Relaxed structures from a DFT study of an adlayer of Cp on Al-terminated θ-CuAl2(001)

They can include metastable forms and reference structures, such as a clean host or a free molecule. Learned potentials proposed many of the starting structures, and made any amorphous part.

A slab (Al64C40Cu24H40), relaxed in rev-vdW-DF2 with the first 48 atoms held:
168
Lattice="12.0884 0 0 0 12.0884 0 0 0 25" pbc="T T F"
Al 3.979 0.957 6
Al 10.023 0.957 6
Al 0.957 2.065 6
Al 7.001 2.065 6
Al 5.088 3.979 6
Al 11.132 3.979 6
Al 2.065 5.088 6
Al 8.11 5.088 6
Al 3.979 7.001 6
Al 10.023 7.001 6
Al 0.957 8.11 6
Al 7.001 8.11 6
Al 5.088 10.023 6
Al 11.132 10.023 6
Al 2.065 11.132 6
Al 8.11 11.132 6
Cu 0 0 7.218
Cu 6.044 0 7.218
Cu 3.022 3.022 7.218
Cu 9.066 3.022 7.218
Cu 0 6.044 7.218
Cu 6.044 6.044 7.218
Cu 3.022 9.066 7.218
Cu 9.066 9.066 7.218
Al 2.065 0.957 8.435
Al 8.11 0.957 8.435
Al 5.088 2.065 8.435
Al 11.132 2.065 8.435
Al 0.957 3.979 8.435
Al 7.001 3.979 8.435
Al 3.979 5.088 8.435
Al 10.023 5.088 8.435
Al 2.065 7.001 8.435
Al 8.11 7.001 8.435
Al 5.088 8.11 8.435
Al 11.132 8.11 8.435
Al 0.957 10.023 8.435
Al 7.001 10.023 8.435
Al 3.979 11.132 8.435
Al 10.023 11.132 8.435
Cu 0 0 9.653
Cu 6.044 0 9.653
Cu 3.022 3.022 9.653
Cu 9.066 3.022 9.653
Cu 0 6.044 9.653
Cu 6.044 6.044 9.653
Cu 3.022 9.066 9.653
Cu 9.066 9.066 9.653
Al 3.945 0.925 10.725
Al 0.9 2.082 10.707
Al 3.949 6.97 10.704
Al 10.023 6.955 10.668
Al 8.219 11.207 10.725
Al 11.108 3.932 10.782
Al 8.08 5.045 10.804
Al 2.12 5.056 10.829
Al 6.984 8.128 10.838
Al 5.076 9.977 10.836
Al 10.06 1.006 10.86
Al 6.957 2.092 10.864
Al 5.11 4.005 10.892
Al 0.935 8.08 10.919
Al 11.168 10.031 10.948
Al 1.993 11.084 10.864
Cu 6.03 12.082 12.012
Cu 0.078 5.87 12.058
Cu 3.16 3.12 12.205
Cu 8.959 3.055 12.171
Cu 6.143 6.011 12.196
Cu 2.924 9.089 12.199
Cu 9.217 9.138 12.205
Cu 12.054 12.06 12.251
Al 2.197 1.011 12.912
Al 8.481 6.908 12.855
Al 7.039 10.049 12.904
Al 0.815 3.644 12.998
Al 8.051 0.835 13.127
Al 2.105 6.77 13.177
Al 4.678 7.693 13.195
Al 11.099 7.708 13.18
Al 4.092 11.079 13.175
Al 4.907 1.72 13.312
Al 10.834 1.849 13.394
Al 10.347 4.808 13.376
Al 4.244 4.961 13.568
Al 9.973 11.171 13.634
Al 7.592 4.624 13.725
Al 1.481 10.706 13.748
H 7.92 2.36 14.623
H 12.018 9.079 14.782
C 6.184 9.757 14.82
H 2.179 8.216 14.913
H 6.691 7.569 15.047
C 12.056 8.005 15.032
C 5.936 8.347 15.045
C 7.211 1.648 15.062
C 5.793 2.017 15.208
H 5.527 3.087 15.199
C 1.362 7.561 15.234
H 8.715 8.905 15.191
H 7.123 10.191 15.221
C 4.944 10.434 15.188
H 2.57 2.983 15.32
H 3.123 5.542 15.343
H 11.055 10.137 15.431
C 10.878 4.401 15.511
C 4.617 8.2 15.545
H 4.902 11.488 15.46
H 0.35 11.77 15.54
C 10.068 3.243 15.597
H 6.327 5.329 15.559
H 2.767 0.818 15.743
C 10.902 2.103 15.678
H 8.994 3.252 15.707
C 0.153 3.964 15.682
C 3.874 4.782 15.662
H 8.435 7.033 15.711
C 4.04 9.477 15.669
C 0.158 2.583 15.822
H 1.008 4.622 15.783
C 7.357 5.022 15.812
H 10.511 5.394 15.774
C 10.107 10.568 15.759
C 1.255 11.213 15.841
H 4.164 7.274 15.879
H 10.546 1.114 15.956
H 1.016 1.944 16.005
C 3.12 3.574 16.044
C 9.017 9.617 15.956
C 7.551 0.764 16.091
H 3.059 9.667 16.091
C 11.34 7.56 16.21
C 2.342 0.003 16.324
H 8.53 0.323 16.257
C 8.188 6.151 16.294
C 5.368 1.3 16.394
H 10.292 7.75 16.407
C 1.412 6.903 16.478
H 4.386 1.391 16.828
C 6.412 0.54 16.894
C 7.349 4.099 16.969
C 4.466 5.229 16.954
H 2.302 6.518 16.977
C 0.115 6.864 17.037
H 0.277 9.514 17.022
C 1.042 10.278 16.965
H 6.759 3.195 17.051
H 5.109 6.092 17.11
C 10.24 11.227 17.064
C 8.498 9.756 17.225
C 3.219 3.36 17.388
H 11.037 11.906 17.357
C 8.64 5.892 17.557
H 7.649 9.204 17.632
C 2.736 11.688 17.572
H 6.364 11.956 17.75
H 2.747 2.552 17.948
C 9.275 10.741 17.918
C 4.065 4.385 17.95
C 8.118 4.614 17.975
H 11.933 6.366 17.968
C 1.926 10.563 17.969
H 3.539 0.026 18.172
H 9.287 6.538 18.152
H 8.29 4.147 18.945
H 2.008 10.027 18.914
H 4.351 4.465 18.999
H 9.13 11.051 18.952

A slab (Al64C40Cu24H40), relaxed in rev-vdW-DF2 with the first 48 atoms held:
168
Lattice="12.0884 0 0 0 12.0884 0 0 0 25" pbc="T T F"
Al 3.979 0.957 6
Al 10.023 0.957 6
Al 0.957 2.065 6
Al 7.001 2.065 6
Al 5.088 3.979 6
Al 11.132 3.979 6
Al 2.065 5.088 6
Al 8.11 5.088 6
Al 3.979 7.001 6
Al 10.023 7.001 6
Al 0.957 8.11 6
Al 7.001 8.11 6
Al 5.088 10.023 6
Al 11.132 10.023 6
Al 2.065 11.132 6
Al 8.11 11.132 6
Cu 0 0 7.218
Cu 6.044 0 7.218
Cu 3.022 3.022 7.218
Cu 9.066 3.022 7.218
Cu 0 6.044 7.218
Cu 6.044 6.044 7.218
Cu 3.022 9.066 7.218
Cu 9.066 9.066 7.218
Al 2.065 0.957 8.435
Al 8.11 0.957 8.435
Al 5.088 2.065 8.435
Al 11.132 2.065 8.435
Al 0.957 3.979 8.435
Al 7.001 3.979 8.435
Al 3.979 5.088 8.435
Al 10.023 5.088 8.435
Al 2.065 7.001 8.435
Al 8.11 7.001 8.435
Al 5.088 8.11 8.435
Al 11.132 8.11 8.435
Al 0.957 10.023 8.435
Al 7.001 10.023 8.435
Al 3.979 11.132 8.435
Al 10.023 11.132 8.435
Cu 0 0 9.653
Cu 6.044 0 9.653
Cu 3.022 3.022 9.653
Cu 9.066 3.022 9.653
Cu 0 6.044 9.653
Cu 6.044 6.044 9.653
Cu 3.022 9.066 9.653
Cu 9.066 9.066 9.653
Al 3.946 0.89 10.699
Al 0.915 2.062 10.727
Al 9.977 6.915 10.677
Al 10.061 0.999 10.827
Al 2.166 5.133 10.8
Al 4.027 7.052 10.841
Al 6.971 8.119 10.777
Al 8.188 11.184 10.771
Al 6.995 2.073 10.875
Al 11.091 3.945 10.851
Al 5.113 3.991 10.902
Al 8.024 5.014 10.884
Al 0.968 8.089 10.875
Al 5.062 10.002 10.858
Al 11.169 10.021 10.9
Al 1.991 11.062 10.865
Cu 0.075 5.957 12.013
Cu 6.083 12.078 12.012
Cu 3.126 3.079 12.106
Cu 8.975 3.037 12.23
Cu 6.035 6.004 12.221
Cu 2.938 9.075 12.223
Cu 9.21 9.2 12.198
Cu 12.068 12.044 12.194
Al 2.258 0.948 12.861
Al 0.881 3.711 12.884
Al 8.364 7.006 12.871
Al 6.977 9.886 12.924
Al 11.101 7.862 13.066
Al 4.971 1.841 13.177
Al 4.129 11.113 13.219
Al 10.208 5.045 13.28
Al 1.902 6.954 13.333
Al 7.858 0.952 13.379
Al 10.503 1.429 13.442
Al 4.526 7.54 13.457
Al 3.752 4.889 13.648
Al 1.537 10.679 13.713
Al 7.574 4.68 13.767
Al 9.579 11.006 13.974
C 0.072 3.385 14.693
H 11.87 9.268 14.724
C 6.097 9.581 14.692
C 11.261 4.57 14.997
C 11.95 8.203 14.992
C 5.125 10.713 14.963
C 5.717 2.241 15.134
C 11.319 2.19 15.147
H 7.962 2.564 15.108
H 5.466 3.312 15.062
H 5.603 11.679 15.097
C 7.146 1.842 15.247
H 11.787 5.509 15.16
C 5.328 8.348 15.168
H 2.091 8.393 15.23
H 2.277 5.14 15.342
C 1.222 7.729 15.337
H 0.048 11.357 15.343
H 0.949 3.443 15.364
H 6.954 9.733 15.383
H 1.915 1.178 15.486
H 11.905 1.342 15.513
H 6.103 5.29 15.529
H 7.957 7.254 15.503
H 5.965 7.537 15.538
C 3.217 4.687 15.724
C 1.073 11.163 15.717
C 7.172 5.133 15.786
H 10.654 9.926 15.901
C 10.332 4.11 16.017
C 11.079 7.67 16.007
H 10 7.774 16.027
C 4.251 10.233 16.021
C 10.347 2.75 16.092
H 4.42 6.556 16.128
C 4.351 8.883 16.138
C 9.81 10.607 16.075
C 1.706 0.342 16.152
C 5.051 1.53 16.198
C 7.804 6.416 16.183
C 7.238 0.96 16.349
H 3.983 1.531 16.36
H 8.241 8.981 16.425
H 2.233 2.791 16.505
C 4.034 5.626 16.509
C 1.09 6.976 16.532
H 9.69 4.767 16.595
H 3.589 10.866 16.604
H 8.16 0.503 16.696
H 9.708 2.152 16.74
C 2.908 3.619 16.682
H 3.766 8.284 16.835
C 8.733 9.877 16.785
H 11.067 0.222 16.949
C 5.971 0.776 16.92
C 11.827 6.925 16.913
C 7.227 4.334 17.031
C 1.03 10.361 16.959
H 1.917 6.538 17.09
H 0.549 9.396 17.072
C 10.232 11.628 17.064
H 6.767 3.362 17.171
C 2.005 0.274 17.486
C 8.182 6.364 17.495
H 5.735 0.097 17.738
C 4.239 5.128 17.766
H 11.424 6.364 17.756
C 3.521 3.886 17.88
C 7.811 5.069 18.023
C 8.536 10.427 18.022
C 1.581 11.074 17.984
H 2.492 1.047 18.08
H 8.686 7.155 18.051
C 9.474 11.509 18.197
H 4.853 5.584 18.541
H 3.467 3.271 18.779
H 7.811 10.086 18.762
H 1.666 10.741 19.018
H 9.576 0.032 19.095
H 7.962 4.743 19.052

A slab (Al64C40Cu24H40), relaxed in rev-vdW-DF2 with the first 48 atoms held:
168
Lattice="12.0884 0 0 0 12.0884 0 0 0 25" pbc="T T F"
Al 3.979 0.957 6
Al 10.023 0.957 6
Al 0.957 2.065 6
Al 7.001 2.065 6
Al 5.088 3.979 6
Al 11.132 3.979 6
Al 2.065 5.088 6
Al 8.11 5.088 6
Al 3.979 7.001 6
Al 10.023 7.001 6
Al 0.957 8.11 6
Al 7.001 8.11 6
Al 5.088 10.023 6
Al 11.132 10.023 6
Al 2.065 11.132 6
Al 8.11 11.132 6
Cu 0 0 7.218
Cu 6.044 0 7.218
Cu 3.022 3.022 7.218
Cu 9.066 3.022 7.218
Cu 0 6.044 7.218
Cu 6.044 6.044 7.218
Cu 3.022 9.066 7.218
Cu 9.066 9.066 7.218
Al 2.065 0.957 8.435
Al 8.11 0.957 8.435
Al 5.088 2.065 8.435
Al 11.132 2.065 8.435
Al 0.957 3.979 8.435
Al 7.001 3.979 8.435
Al 3.979 5.088 8.435
Al 10.023 5.088 8.435
Al 2.065 7.001 8.435
Al 8.11 7.001 8.435
Al 5.088 8.11 8.435
Al 11.132 8.11 8.435
Al 0.957 10.023 8.435
Al 7.001 10.023 8.435
Al 3.979 11.132 8.435
Al 10.023 11.132 8.435
Cu 0 0 9.653
Cu 6.044 0 9.653
Cu 3.022 3.022 9.653
Cu 9.066 3.022 9.653
Cu 0 6.044 9.653
Cu 6.044 6.044 9.653
Cu 3.022 9.066 9.653
Cu 9.066 9.066 9.653
Al 3.954 0.907 10.68
Al 9.998 6.951 10.68
Al 10.024 0.954 10.751
Al 0.916 2.083 10.781
Al 11.12 3.927 10.82
Al 8.051 5.045 10.841
Al 2.148 5.114 10.761
Al 3.98 6.998 10.75
Al 6.96 8.127 10.781
Al 5.076 9.971 10.82
Al 2.007 11.089 10.841
Al 8.192 11.158 10.761
Al 6.96 2.083 10.885
Al 5.117 4.009 10.949
Al 0.916 8.127 10.885
Al 11.161 10.053 10.949
Cu 0.04 5.964 12.007
Cu 6.084 12.008 12.007
Cu 3.172 3.135 12.218
Cu 8.975 3.059 12.184
Cu 6.077 6.025 12.231
Cu 2.931 9.103 12.184
Cu 9.216 9.18 12.218
Cu 0.032 12.069 12.231
Al 2.32 0.968 12.86
Al 0.95 3.891 12.935
Al 8.365 7.011 12.86
Al 6.994 9.936 12.935
Al 8.091 0.796 13.132
Al 2.047 6.84 13.132
Al 5.012 1.735 13.173
Al 10.211 5 13.203
Al 11.056 7.779 13.173
Al 4.167 11.044 13.203
Al 10.724 1.703 13.254
Al 4.68 7.748 13.253
Al 3.996 5.1 13.648
Al 10.04 11.144 13.648
Al 7.589 4.67 13.72
Al 1.544 10.715 13.72
H 8.209 2.219 14.779
H 5.946 3.094 14.791
H 2.165 8.263 14.779
H 11.99 9.138 14.791
C 6.017 2.024 15.032
C 0.286 3.878 15.035
C 12.062 8.068 15.032
C 6.331 9.922 15.035
C 7.404 1.535 15.079
C 1.359 7.579 15.079
H 0.968 1.755 15.273
C 0.158 2.477 15.251
H 1.203 4.433 15.269
C 11.058 4.454 15.253
H 7.012 7.799 15.273
C 6.202 8.522 15.251
C 5.014 10.499 15.253
H 7.247 10.477 15.269
H 2.771 2.906 15.365
H 8.815 8.95 15.365
C 10.88 2.178 15.502
H 5.113 4.176 15.474
H 10.895 5.497 15.518
H 6.456 5.675 15.546
C 4.835 8.223 15.502
H 11.157 10.221 15.474
H 4.851 11.541 15.518
H 0.412 11.719 15.546
C 10.184 3.414 15.592
C 4.141 9.459 15.592
H 2.772 0.886 15.691
H 8.816 6.931 15.691
H 10.492 1.218 15.841
C 4.163 4.611 15.796
C 7.393 5.16 15.815
H 4.448 7.263 15.841
C 10.207 10.655 15.796
C 1.349 11.204 15.815
H 9.155 3.528 15.918
H 3.111 9.572 15.918
C 3.118 3.635 16.093
C 9.162 9.679 16.093
C 7.54 0.756 16.242
C 5.4 1.529 16.24
C 1.495 6.801 16.242
C 11.444 7.573 16.239
C 2.395 0.053 16.278
C 8.439 6.098 16.278
H 8.457 0.287 16.586
H 4.391 1.762 16.562
H 2.413 6.331 16.586
H 10.435 7.806 16.561
C 6.309 0.731 16.925
C 0.264 6.774 16.925
H 6.516 3.43 17.029
C 7.246 4.226 16.953
H 0.471 9.474 17.029
C 1.202 10.27 16.953
C 4.359 5.319 17.073
C 10.403 11.363 17.073
H 5.154 6.027 17.294
H 11.198 12.071 17.294
C 2.681 3.794 17.387
C 8.725 9.838 17.387
C 8.875 5.729 17.52
C 2.831 11.773 17.52
H 6.106 0.173 17.839
H 0.062 6.216 17.839
H 1.876 3.234 17.865
C 8.133 4.563 17.937
H 7.92 9.278 17.865
C 2.09 10.607 17.937
C 3.475 4.821 18.002
C 9.519 10.865 18.002
H 3.609 0.176 18.102
H 9.653 6.221 18.102
H 8.256 4.042 18.886
H 2.212 10.085 18.886
H 3.393 5.149 19.038
H 9.438 11.193 19.038
